Relaxed structures: Pmc21 InGaN2(100) [wurtzite (11-20)] on I-42d ZnSnP2(100)

2 cells of InGaN2(100) on 1 of ZnSnP2(100), with [010] along [010]; the film is strained by +3.5% and −3.7% in the plane and +0.6% along its normal. The learned potential PET-MAD placed the film on the substrate, for up to three pairs of terminations. DFT then relaxed up to 6 Å on each side of the interface, with the rest of the substrate held and the rest of the film rigid, and the same atoms of each slab alone.

The interface (28 Ga, 28 In, 56 N, 32 P, 16 Sn and 16 Zn atoms), relaxed in r2SCAN+rVV10:
176
Lattice="5.6306 0 0 0 11.2849 0 0 0 60.48" pbc="T T F"
P 3.415 9.414 7.547
P 1.908 7.796 7.577
Sn 2.365 0.152 8.961
Sn 5.529 8.641 8.999
Zn 2.511 6.189 9.173
Zn 0.534 2.205 9.441
P 1.469 4.253 10.191
P 4.263 1.264 10.376
P 4.208 7.052 10.468
P 1.33 9.898 10.667
Sn 2.878 2.81 11.804
Sn 0.032 5.601 11.846
Zn 2.808 8.47 11.825
Zn 5.595 11.284 11.893
P 4.223 9.874 13.128
P 1.285 1.411 13.252
P 1.531 7.053 13.252
P 4.223 4.232 13.375
Sn 2.815 0 14.659
Zn 0 2.821 14.659
Zn 2.815 5.642 14.659
Sn 0 8.464 14.659
P 1.408 4.232 15.944
P 4.346 1.411 16.067
P 4.1 7.053 16.067
P 1.408 9.874 16.19
Zn 0 0 17.474
Sn 2.815 2.821 17.474
Sn 0 5.642 17.474
Zn 2.815 8.464 17.474
P 4.223 9.874 18.759
P 1.285 1.411 18.882
P 1.531 7.053 18.882
P 4.223 4.232 19.005
Sn 2.815 0 20.29
Zn 0 2.821 20.29
Zn 2.815 5.642 20.29
Sn 0 8.464 20.29
P 1.408 4.232 21.574
P 4.346 1.411 21.697
P 4.1 7.053 21.697
P 1.408 9.874 21.82
Zn 0 0 23.105
Sn 2.815 2.821 23.105
Sn 0 5.642 23.105
Zn 2.815 8.464 23.105
P 4.223 9.874 24.39
P 1.366 1.308 24.518
P 1.478 7.125 24.509
P 4.272 4.18 24.604
Zn 2.88 5.686 25.726
Zn 0 2.653 25.838
Sn 5.545 8.484 25.999
Sn 2.849 11.216 26.06
P 1.422 4.222 26.792
P 4.513 1.278 27.411
P 3.99 7.001 27.356
P 1.396 9.751 27.684
Sn 0.483 5.999 28.337
Sn 3.038 3.135 28.363
Zn 2.335 7.878 28.997
Zn 5.551 10.976 29.078
P 1.961 1.436 29.976
P 5.489 4.29 30.024
In 2.51 4.48 30.919
In 4.784 7.394 30.937
In 2.817 10.384 30.904
In 5.045 1.811 30.986
N 2.78 8.174 30.951
N 4.902 10.876 30.961
N 2.847 2.243 31.276
N 4.666 5.172 31.263
Ga 1.92 7.442 32.627
N 0.157 8.253 32.618
Ga 0.074 10.229 32.64
N 1.78 5.469 32.693
N 1.821 11.048 32.728
N 0.212 2.632 32.809
Ga 1.93 1.713 32.901
Ga 0.048 4.59 32.876
In 4.803 1.693 34.416
In 2.803 4.595 34.373
In 4.815 7.419 34.365
N 2.743 7.991 34.362
In 2.807 10.166 34.389
N 4.864 10.796 34.37
N 2.793 2.401 34.478
N 4.834 5.236 34.473
Ga 1.909 1.755 36.078
N 0.162 2.598 36.08
Ga 0.08 4.568 36.078
N 1.824 5.422 36.078
Ga 1.909 7.398 36.078
N 0.162 8.241 36.08
Ga 0.08 10.21 36.078
N 1.824 11.064 36.078
In 4.799 1.727 37.761
N 2.75 2.363 37.76
In 2.816 4.558 37.758
N 4.864 5.178 37.759
In 4.799 7.37 37.761
N 2.75 8.005 37.76
In 2.816 10.2 37.758
N 4.864 10.821 37.759
Ga 1.909 1.755 39.44
N 0.162 2.598 39.442
Ga 0.08 4.568 39.44
N 1.824 5.422 39.44
Ga 1.909 7.398 39.44
N 0.162 8.241 39.442
Ga 0.08 10.21 39.44
N 1.824 11.064 39.44
In 4.799 1.727 41.123
N 2.75 2.363 41.122
In 2.816 4.558 41.121
N 4.864 5.178 41.121
In 4.799 7.37 41.123
N 2.75 8.005 41.122
In 2.816 10.2 41.121
N 4.864 10.821 41.121
Ga 1.909 1.755 42.802
N 0.162 2.598 42.804
Ga 0.08 4.568 42.802
N 1.824 5.422 42.802
Ga 1.909 7.398 42.802
N 0.162 8.241 42.804
Ga 0.08 10.21 42.802
N 1.824 11.064 42.802
In 4.799 1.727 44.485
N 2.75 2.363 44.484
In 2.816 4.558 44.483
N 4.864 5.178 44.483
In 4.799 7.37 44.485
N 2.75 8.005 44.484
In 2.816 10.2 44.483
N 4.864 10.821 44.483
Ga 1.909 1.755 46.165
N 0.162 2.598 46.166
Ga 0.08 4.568 46.164
N 1.824 5.422 46.164
Ga 1.909 7.398 46.165
N 0.162 8.241 46.166
Ga 0.08 10.21 46.164
N 1.824 11.064 46.164
In 4.799 1.727 47.847
N 2.75 2.363 47.846
In 2.816 4.558 47.845
N 4.864 5.178 47.845
In 4.799 7.37 47.847
N 2.75 8.005 47.846
In 2.816 10.2 47.845
N 4.864 10.821 47.845
Ga 1.891 1.745 49.493
N 0.142 2.592 49.54
Ga 0.093 4.566 49.492
N 1.841 5.413 49.539
Ga 1.891 7.388 49.493
N 0.142 8.235 49.54
Ga 0.093 10.208 49.492
N 1.841 11.055 49.539
N 2.743 2.386 51.171
N 4.873 5.207 51.171
N 2.743 8.028 51.171
N 4.873 10.85 51.171
In 4.762 1.759 51.275
In 2.854 4.58 51.273
In 4.762 7.401 51.275
In 2.854 10.223 51.273
Ga 1.686 1.657 52.613
Ga 0.301 4.478 52.612
Ga 1.686 7.3 52.613
Ga 0.301 10.121 52.612
N 0.158 2.665 52.923
N 1.827 5.486 52.92
N 0.158 8.307 52.923
N 1.827 11.129 52.92

The strained slab of Pmc21 InGaN2(100) [wurtzite (11-20)] alone (28 Ga, 28 In and 56 N atoms), relaxed in r2SCAN+rVV10:
112
Lattice="5.6306 0 0 0 11.2849 0 0 0 35.84" pbc="T T F"
N 2.742 2.348 7.003
N 4.861 5.169 7.003
N 2.742 7.99 7.003
N 4.861 10.812 7.003
In 4.682 1.586 7.086
In 2.921 4.407 7.085
In 4.682 7.228 7.086
In 2.921 10.05 7.085
Ga 1.906 1.738 8.632
N 0.161 2.585 8.612
Ga 0.067 4.559 8.632
N 1.812 5.406 8.611
Ga 1.906 7.38 8.632
N 0.161 8.227 8.612
Ga 0.067 10.201 8.632
N 1.812 11.049 8.611
In 4.797 1.712 10.326
N 2.744 2.343 10.34
In 2.806 4.535 10.325
N 4.86 5.163 10.341
In 4.797 7.354 10.326
N 2.744 7.986 10.34
In 2.806 10.178 10.325
N 4.86 10.805 10.341
Ga 1.901 1.736 12.003
N 0.154 2.579 12.004
Ga 0.072 4.548 12.003
N 1.816 5.402 12.002
Ga 1.901 7.378 12.003
N 0.154 8.221 12.004
Ga 0.072 10.191 12.003
N 1.816 11.045 12.002
In 4.791 1.708 13.685
N 2.743 2.343 13.684
In 2.808 4.538 13.683
N 4.856 5.159 13.683
In 4.791 7.35 13.685
N 2.743 7.986 13.684
In 2.808 10.181 13.683
N 4.856 10.801 13.683
Ga 1.901 1.736 15.365
N 0.154 2.579 15.366
Ga 0.072 4.548 15.365
N 1.816 5.402 15.364
Ga 1.901 7.378 15.365
N 0.154 8.221 15.366
Ga 0.072 10.191 15.365
N 1.816 11.045 15.364
In 4.791 1.708 17.047
N 2.743 2.343 17.047
In 2.808 4.538 17.045
N 4.856 5.159 17.045
In 4.791 7.35 17.047
N 2.743 7.986 17.047
In 2.808 10.181 17.045
N 4.856 10.801 17.045
Ga 1.901 1.736 18.727
N 0.154 2.579 18.728
Ga 0.072 4.548 18.727
N 1.816 5.402 18.726
Ga 1.901 7.378 18.727
N 0.154 8.221 18.728
Ga 0.072 10.191 18.727
N 1.816 11.045 18.726
In 4.791 1.708 20.41
N 2.743 2.343 20.409
In 2.808 4.538 20.407
N 4.856 5.159 20.407
In 4.791 7.35 20.41
N 2.743 7.986 20.409
In 2.808 10.181 20.407
N 4.856 10.801 20.407
Ga 1.901 1.736 22.089
N 0.154 2.579 22.09
Ga 0.072 4.548 22.089
N 1.816 5.402 22.088
Ga 1.901 7.378 22.089
N 0.154 8.221 22.09
Ga 0.072 10.191 22.089
N 1.816 11.045 22.088
In 4.791 1.708 23.772
N 2.743 2.343 23.771
In 2.808 4.538 23.769
N 4.856 5.159 23.77
In 4.791 7.35 23.772
N 2.743 7.986 23.771
In 2.808 10.181 23.769
N 4.856 10.801 23.77
Ga 1.883 1.726 25.418
Ga 0.086 4.546 25.417
Ga 1.883 7.368 25.418
Ga 0.086 10.188 25.417
N 0.134 2.573 25.465
N 1.833 5.393 25.464
N 0.134 8.215 25.465
N 1.833 11.036 25.464
N 2.735 2.367 27.096
N 4.865 5.188 27.095
N 2.735 8.009 27.096
N 4.865 10.83 27.095
In 4.755 1.739 27.199
In 2.847 4.561 27.198
In 4.755 7.382 27.199
In 2.847 10.203 27.198
Ga 1.678 1.638 28.538
Ga 0.293 4.459 28.537
Ga 1.678 7.28 28.538
Ga 0.293 10.101 28.537
N 0.151 2.646 28.848
N 1.819 5.467 28.845
N 0.151 8.288 28.848
N 1.819 11.109 28.845

The interface (28 Ga, 28 In, 56 N, 32 P, 16 Sn and 16 Zn atoms), relaxed in r2SCAN+rVV10:
176
Lattice="5.6306 0 0 0 11.2849 0 0 0 60.48" pbc="T T F"
P 3.415 9.414 7.628
P 1.908 7.796 7.658
Sn 2.365 0.152 9.042
Sn 5.529 8.641 9.08
Zn 2.511 6.189 9.254
Zn 0.534 2.205 9.521
P 1.469 4.253 10.272
P 4.263 1.264 10.457
P 4.208 7.052 10.549
P 1.33 9.898 10.748
Sn 2.878 2.81 11.886
Sn 0.032 5.601 11.927
Zn 2.808 8.47 11.906
Zn 5.595 11.284 11.974
P 4.223 9.874 13.21
P 1.285 1.411 13.333
P 1.531 7.053 13.333
P 4.223 4.232 13.456
Sn 2.815 0 14.74
Zn 0 2.821 14.74
Zn 2.815 5.642 14.74
Sn 0 8.464 14.74
P 1.408 4.232 16.025
P 4.346 1.411 16.148
P 4.1 7.053 16.148
P 1.408 9.874 16.271
Zn 0 0 17.556
Sn 2.815 2.821 17.556
Sn 0 5.642 17.556
Zn 2.815 8.464 17.556
P 4.223 9.874 18.84
P 1.285 1.411 18.963
P 1.531 7.053 18.963
P 4.223 4.232 19.086
Sn 2.815 0 20.371
Zn 0 2.821 20.371
Zn 2.815 5.642 20.371
Sn 0 8.464 20.371
P 1.408 4.232 21.655
P 4.346 1.411 21.779
P 4.1 7.053 21.779
P 1.408 9.874 21.902
Zn 0 0 23.186
Sn 2.815 2.821 23.186
Sn 0 5.642 23.186
Zn 2.815 8.464 23.186
P 4.223 9.874 24.471
P 1.327 1.347 24.592
P 1.501 7.123 24.597
P 4.245 4.209 24.689
Zn 5.594 2.695 25.925
Zn 2.943 5.761 25.884
Sn 5.561 8.473 26.065
Sn 2.801 11.229 26.094
P 1.365 4.325 26.836
P 4.404 1.346 27.492
P 4.11 7.036 27.542
P 1.288 9.867 27.706
Sn 2.793 3.09 28.353
Sn 0.648 5.933 28.641
Zn 2.44 8.17 28.844
Zn 5.38 11.082 29.106
P 4.566 4.367 29.744
P 1.489 1.628 29.952
N 4.463 10.521 30.825
N 4.016 5.398 30.906
N 2.556 7.971 30.854
Ga 4.764 2.477 31
Ga 2.256 6.017 31.009
N 2.811 1.922 31.199
Ga 4.263 8.655 31.232
Ga 2.704 11.248 31.17
In 5.171 5.78 32.643
In 5.392 0.118 32.679
In 1.766 3.075 32.708
N 1.614 5.253 32.724
N 5.183 7.976 32.74
In 1.584 8.595 32.678
N 5.359 2.317 32.81
N 1.775 10.734 32.77
N 4.334 10.584 34.347
Ga 2.591 0.16 34.424
N 2.664 2.125 34.394
Ga 4.403 2.967 34.415
N 4.26 4.937 34.368
Ga 2.522 5.81 34.407
N 2.619 7.771 34.356
Ga 4.359 8.617 34.435
In 5.295 0.161 36.068
N 5.229 2.356 36.069
In 1.647 2.992 36.07
N 1.712 5.183 36.068
In 5.295 5.804 36.068
N 5.229 7.999 36.069
In 1.647 8.634 36.07
N 1.712 10.825 36.068
Ga 2.559 0.151 37.749
Ga 4.388 2.964 37.75
N 4.303 4.939 37.749
Ga 2.559 5.793 37.749
Ga 4.388 8.606 37.75
N 4.303 10.582 37.749
N 2.641 2.121 37.751
N 2.641 7.763 37.751
In 5.295 0.161 39.43
N 5.229 2.356 39.431
In 1.647 2.992 39.432
N 1.712 5.183 39.43
In 5.295 5.804 39.43
N 5.229 7.999 39.431
In 1.647 8.634 39.432
N 1.712 10.825 39.43
Ga 2.559 0.151 41.111
N 2.641 2.121 41.113
Ga 4.388 2.964 41.112
N 4.303 4.939 41.111
Ga 2.559 5.793 41.111
N 2.641 7.763 41.113
Ga 4.388 8.606 41.112
N 4.303 10.582 41.111
In 5.295 0.161 42.792
N 5.229 2.356 42.793
In 1.647 2.992 42.794
N 1.712 5.183 42.792
In 5.295 5.804 42.792
N 5.229 7.999 42.793
In 1.647 8.634 42.794
N 1.712 10.825 42.792
Ga 2.559 0.151 44.473
N 2.641 2.121 44.475
Ga 4.388 2.964 44.474
N 4.303 4.939 44.473
Ga 2.559 5.793 44.473
N 2.641 7.763 44.475
Ga 4.388 8.606 44.474
N 4.303 10.582 44.473
In 5.295 0.161 46.154
N 5.229 2.356 46.155
In 1.647 2.992 46.156
N 1.712 5.183 46.154
In 5.295 5.804 46.154
N 5.229 7.999 46.155
In 1.647 8.634 46.156
N 1.712 10.825 46.154
Ga 2.559 0.151 47.835
N 2.641 2.121 47.837
Ga 4.388 2.964 47.836
N 4.303 4.939 47.835
Ga 2.559 5.793 47.835
N 2.641 7.763 47.837
Ga 4.388 8.606 47.836
N 4.303 10.582 47.835
In 5.297 0.164 49.504
N 5.226 2.36 49.507
In 1.65 2.988 49.509
N 1.721 5.182 49.505
In 5.297 5.807 49.504
N 5.226 8.002 49.507
In 1.65 8.63 49.509
N 1.721 10.825 49.505
Ga 2.56 0.139 51.211
N 2.644 2.115 51.226
Ga 4.388 2.961 51.213
N 4.305 4.938 51.224
Ga 2.56 5.781 51.211
N 2.644 7.758 51.226
Ga 4.388 8.603 51.213
N 4.305 10.58 51.224
In 5.431 0.298 52.732
In 1.519 3.117 52.737
In 5.431 5.94 52.732
In 1.519 8.76 52.737
N 5.216 2.347 52.848
N 1.731 5.166 52.843
N 5.216 7.989 52.848
N 1.731 10.808 52.843

The strained slab of Pmc21 InGaN2(100) [wurtzite (11-20)] alone (28 Ga, 28 In and 56 N atoms), relaxed in r2SCAN+rVV10:
112
Lattice="5.6306 0 0 0 11.2849 0 0 0 35.84" pbc="T T F"
N 2.612 2.101 6.997
N 4.275 4.922 6.996
N 2.612 7.743 6.997
N 4.275 10.564 6.996
Ga 2.752 0.288 7.306
Ga 4.137 3.109 7.307
Ga 2.752 5.93 7.306
Ga 4.137 8.752 7.307
In 5.304 0.18 8.641
In 1.584 3.001 8.642
In 5.304 5.822 8.641
In 1.584 8.644 8.642
N 5.198 2.364 8.747
N 1.69 5.186 8.746
N 5.198 8.006 8.747
N 1.69 10.828 8.746
Ga 2.547 0.187 10.419
N 2.594 2.16 10.377
Ga 4.341 3.006 10.42
N 4.293 4.98 10.374
Ga 2.547 5.83 10.419
N 2.594 7.803 10.377
Ga 4.341 8.649 10.42
N 4.293 10.622 10.374
In 5.268 0.191 12.068
N 5.203 2.386 12.069
In 1.62 3.022 12.07
N 1.685 5.213 12.068
In 5.268 5.834 12.068
N 5.203 8.029 12.069
In 1.62 8.664 12.07
N 1.685 10.855 12.068
Ga 2.532 0.181 13.749
Ga 4.361 2.994 13.75
N 4.276 4.97 13.749
Ga 2.532 5.824 13.749
Ga 4.361 8.636 13.75
N 4.276 10.612 13.749
N 2.614 2.151 13.751
N 2.614 7.793 13.751
In 5.268 0.191 15.43
N 5.203 2.386 15.431
In 1.62 3.022 15.432
N 1.685 5.213 15.43
In 5.268 5.834 15.43
N 5.203 8.029 15.431
In 1.62 8.664 15.432
N 1.685 10.855 15.43
Ga 2.532 0.181 17.111
N 2.614 2.151 17.113
Ga 4.361 2.994 17.112
N 4.276 4.97 17.111
Ga 2.532 5.824 17.111
N 2.614 7.793 17.113
Ga 4.361 8.636 17.112
N 4.276 10.612 17.111
In 5.268 0.191 18.792
N 5.203 2.386 18.793
In 1.62 3.022 18.794
N 1.685 5.213 18.792
In 5.268 5.834 18.792
N 5.203 8.029 18.793
In 1.62 8.664 18.794
N 1.685 10.855 18.792
Ga 2.532 0.181 20.473
N 2.614 2.151 20.475
Ga 4.361 2.994 20.474
N 4.276 4.97 20.473
Ga 2.532 5.824 20.473
N 2.614 7.793 20.475
Ga 4.361 8.636 20.474
N 4.276 10.612 20.473
In 5.268 0.191 22.154
N 5.203 2.386 22.155
In 1.62 3.022 22.156
N 1.685 5.213 22.154
In 5.268 5.834 22.154
N 5.203 8.029 22.155
In 1.62 8.664 22.156
N 1.685 10.855 22.154
Ga 2.532 0.181 23.835
N 2.614 2.151 23.837
Ga 4.361 2.994 23.836
N 4.276 4.97 23.835
Ga 2.532 5.824 23.835
N 2.614 7.793 23.837
Ga 4.361 8.636 23.836
N 4.276 10.612 23.835
In 5.27 0.194 25.504
N 5.2 2.39 25.507
In 1.623 3.018 25.509
N 1.694 5.213 25.505
In 5.27 5.837 25.504
N 5.2 8.033 25.507
In 1.623 8.66 25.509
N 1.694 10.855 25.505
Ga 2.533 0.169 27.211
N 2.617 2.145 27.226
Ga 4.361 2.991 27.213
N 4.278 4.968 27.224
Ga 2.533 5.811 27.211
N 2.617 7.788 27.226
Ga 4.361 8.633 27.213
N 4.278 10.61 27.224
In 5.404 0.328 28.732
In 1.492 3.147 28.737
In 5.404 5.97 28.732
In 1.492 8.79 28.737
N 5.19 2.377 28.848
N 1.704 5.196 28.843
N 5.19 8.019 28.848
N 1.704 10.838 28.843
